Relaxed surfaces of Hf2AlN (P63/mmc)

Miller indices refer to the conventional cell with roughly a = 3.2 Å, c = 14.3 Å. A slab's termination, or an adsorbate's site, needn't be the most stable one. Unless it was free, the lattice is the bulk crystal's, which may come from another functional.

A (10-10) slab (8 Al, 16 Hf and 8 N atoms), relaxed in r2SCAN:
32
Lattice="3.1841 0 0 0 14.2382 0 0 0 26.9492" pbc="T T F"
Al 1.592 3.56 7.867
Hf 0 1.229 8.555
Hf 0 5.891 8.555
N 1.592 7.221 9.264
N 1.592 14.137 9.264
Al 0 3.56 10.328
Hf 0 8.371 10.284
Hf 0 12.986 10.284
Hf 1.592 1.285 11.184
Hf 1.592 5.834 11.184
Al 1.592 10.679 11.246
N 0 7.152 12.085
N 0 14.205 12.085
Al 1.592 3.56 12.99
Hf 1.592 8.389 13.056
Hf 1.592 12.969 13.056
Hf 0 1.27 13.893
Hf 0 5.849 13.893
Al 0 10.679 13.959
N 1.592 0.033 14.864
N 1.592 7.086 14.864
Al 0 3.56 15.703
Hf 0 8.404 15.765
Hf 0 12.953 15.765
Al 1.592 10.679 16.622
Hf 1.592 1.252 16.665
Hf 1.592 5.867 16.665
N 0 0.102 17.685
N 0 7.018 17.685
Hf 1.592 8.348 18.394
Hf 1.592 13.01 18.394
Al 0 10.679 19.082

A (10-11) slab (16 Al, 32 Hf and 16 N atoms), relaxed in r2SCAN:
64
Lattice="3.1841 0 0 0 29.0054 0 0 0 25.8288" pbc="T T F"
N 0 7.193 7.771
Al 1.592 3.127 8.117
Al 0 17.704 8.13
Hf 0 0.734 8.291
Hf 1.592 15.3 8.317
Hf 1.592 8.117 8.614
Hf 0 22.594 8.739
N 0 13.865 8.761
N 1.592 28.306 8.755
Hf 0 5.49 8.925
Hf 1.592 19.998 9.087
Hf 1.592 12.547 9.542
Hf 0 27 9.553
N 1.592 6.507 10.129
Al 0 10.156 10.101
Al 1.592 24.595 10.152
N 0 21.025 10.254
Al 0 2.766 10.474
Al 1.592 17.319 10.497
Hf 1.592 0.362 10.869
Hf 0 14.899 10.897
Hf 0 7.533 11.372
Hf 1.592 22.032 11.428
N 1.592 13.424 11.541
N 0 27.897 11.534
Hf 1.592 4.856 11.692
Hf 0 19.388 11.767
Hf 0 12.028 12.263
Hf 1.592 26.521 12.291
Al 1.592 9.598 12.709
Al 0 24.104 12.754
N 0 5.929 12.855
N 1.592 20.455 12.973
Al 1.592 2.28 13.075
Al 0 16.786 13.12
Hf 0 28.869 13.538
Hf 1.592 14.356 13.566
Hf 1.592 6.996 14.062
Hf 0 21.528 14.136
N 0 12.96 14.288
N 1.592 27.492 14.295
Hf 0 4.352 14.401
Hf 1.592 18.851 14.456
Hf 1.592 11.485 14.931
Hf 0 26.022 14.96
Al 0 9.065 15.331
Al 1.592 23.618 15.355
N 1.592 5.359 15.574
Al 0 1.789 15.677
Al 1.592 16.228 15.728
N 0 19.877 15.7
Hf 0 13.837 16.287
Hf 1.592 28.389 16.276
Hf 0 6.386 16.742
Hf 1.592 20.894 16.904
Hf 1.592 3.789 17.09
N 1.592 12.519 17.068
N 0 27.083 17.074
Hf 0 18.267 17.215
Hf 0 11.084 17.512
Hf 1.592 25.65 17.537
Al 1.592 8.679 17.699
Al 0 23.257 17.712
N 1.592 19.191 18.058

A (20-21) slab (16 Al, 32 Hf and 16 N atoms), relaxed in r2SCAN with the first 28 atoms held:
64
Lattice="3.1841 0 0 1.592 28.6095 0 0 0 27.8172" pbc="T T F"
Hf 1.592 19.544 11.617
Al 1.592 2.923 11.854
N 3.184 13.64 11.969
Al 1.592 24.358 12.083
Hf 1.592 7.737 12.321
Hf 3.184 0.562 12.549
N 3.184 20.726 12.655
Hf 1.592 12.281 12.761
Hf 3.184 5.106 12.989
Al 1.592 17.095 13.227
N 3.184 27.812 13.341
Al 3.184 9.92 13.455
Hf 1.592 21.909 13.693
Hf 3.184 14.734 13.922
N 1.592 6.289 14.027
Hf 1.592 26.452 14.133
Hf 3.184 19.278 14.362
Al 3.184 2.657 14.599
N 1.592 13.375 14.713
Al 3.184 24.092 14.828
Hf 3.184 7.471 15.065
Hf 1.592 0.297 15.294
N 1.592 20.46 15.4
Hf 3.184 12.015 15.505
Hf 1.592 4.84 15.734
Al 3.184 16.829 15.971
N 1.592 27.546 16.086
Al 1.592 9.654 16.2
Hf 3.184 5.69 7.707
Al 1.592 17.595 8.088
N 1.592 6.937 8.448
Hf 3.184 15.22 8.565
Hf 3.184 19.839 8.999
N 1.592 13.834 9.143
Al 3.184 3.094 9.314
Hf 3.184 7.99 9.579
N 1.592 21.09 9.833
Hf 1.592 0.763 9.911
Hf 3.184 12.587 10.04
Hf 1.592 5.374 10.238
Al 3.184 17.362 10.544
N 1.592 27.988 10.503
Al 1.592 10.193 10.749
Hf 3.184 22.135 10.957
Hf 1.592 15.02 11.198
N 3.184 6.588 11.285
Hf 3.184 26.755 11.399
Hf 3.184 21.667 16.419
Hf 1.592 14.434 16.65
N 3.184 5.975 16.82
Hf 3.184 26.166 16.855
Hf 1.592 19.057 17.092
Al 1.592 2.354 17.23
Al 1.592 23.831 17.506
N 3.184 13.194 17.555
Hf 1.592 7.168 17.688
Hf 1.592 28.578 18.009
Hf 1.592 11.81 18.14
N 3.184 20.109 18.207
Al 3.184 9.42 18.63
N 3.184 27.35 18.924
Hf 1.592 21.358 19.043
Hf 1.592 25.963 19.489
Al 3.184 23.591 19.975

A (10-12) slab (8 Al, 16 Hf and 8 N atoms), relaxed in r2SCAN with the first 13 atoms held:
32
Lattice="3.1841 0 0 0 15.2689 0 0 0 24.461" pbc="T T F"
Hf 0 6.501 10.137
Al 1.592 0.995 10.961
Hf 0 13.804 10.994
N 0 4.647 11.39
N 1.592 12.281 11.39
Al 1.592 8.298 11.818
Hf 0 10.758 11.786
Hf 0 2.792 12.643
Hf 1.592 5.505 12.708
Al 0 -0.001 13.533
Hf 1.592 12.808 13.565
N 1.592 3.651 13.961
N 0 11.285 13.961
Hf 0 4.888 7.527
Hf 1.592 7.44 7.589
Al 0 1.906 8.496
Hf 1.592 14.728 8.501
N 0 13.233 8.7
N 1.592 5.638 8.846
Hf 1.592 11.797 9.234
Al 0 9.275 9.309
Hf 1.592 3.792 10.052
Al 0 7.346 14.283
Hf 1.592 9.754 14.351
Hf 0 4.483 15.321
Hf 1.592 1.838 15.429
Al 1.592 14.279 15.97
Hf 0 11.804 16.096
N 0 2.727 16.301
Al 1.592 6.586 16.554
N 1.592 10.399 16.645
Hf 0 8.916 16.825
